Relaxed point defects in TiRhCu2 (I4/mmm)

Each is one defect in a periodic cell, named by the atoms that it adds and removes. Nearby atoms may have rearranged, and its site needn't be the most stable one. Unless it was free, the lattice is the bulk crystal's, which may come from another functional.

One Ti vacancy (Cu32Rh16Ti15), relaxed in r2SCAN:
63
Lattice="7.1395 7.1395 0 -7.1395 7.1395 0 0 -7.1395 8.142" pbc="T T T"
Rh -1.737 1.737 0
Rh 1.737 1.737 0
Ti 0 3.524 0
Ti -3.57 3.57 0
Ti 3.57 3.57 0
Rh -5.403 5.403 0
Rh -1.781 5.358 0
Rh 1.781 5.358 0
Rh 5.403 5.403 0
Ti -3.616 7.14 0
Ti 0 7.14 0
Ti 3.616 7.14 0
Rh -1.781 8.921 0
Rh 1.781 8.921 0
Ti 0 10.756 0
Cu 0 -1.767 2.025
Cu -1.767 0 2.025
Cu 1.767 0 2.025
Cu -3.564 1.784 2.031
Cu 0 1.767 2.025
Cu 3.564 1.784 2.031
Cu -5.355 3.575 2.031
Cu -1.784 3.564 2.031
Cu 1.784 3.564 2.031
Cu 5.355 3.575 2.031
Cu 0 5.348 2.035
Cu -3.575 5.355 2.031
Cu 3.575 5.355 2.031
Cu -1.792 7.14 2.035
Cu 1.792 7.14 2.035
Cu 0 8.931 2.035
Rh 0 -3.57 4.071
Rh -3.57 0 4.071
Rh 0 0 4.078
Rh 3.57 0 4.071
Ti -5.357 1.782 4.087
Ti -1.782 1.782 4.055
Ti 1.782 1.782 4.055
Ti 5.357 1.782 4.087
Rh -3.57 3.57 4.071
Rh 0 3.57 4.071
Rh 3.57 3.57 4.071
Ti -5.357 5.357 4.055
Ti -1.782 5.357 4.087
Ti 1.782 5.357 4.087
Ti 5.357 5.357 4.055
Rh 0 7.14 4.064
Cu -1.784 -3.575 6.111
Cu 1.784 -3.575 6.111
Cu -3.575 -1.784 6.111
Cu 0 -1.792 6.107
Cu 3.575 -1.784 6.111
Cu -1.792 0 6.107
Cu 1.792 0 6.107
Cu -3.575 1.784 6.111
Cu 0 1.792 6.107
Cu 3.575 1.784 6.111
Cu -1.784 3.575 6.111
Cu 1.784 3.575 6.111
Cu 0 5.373 6.117
Cu -1.767 7.14 6.117
Cu 1.767 7.14 6.117
Cu 0 8.906 6.117
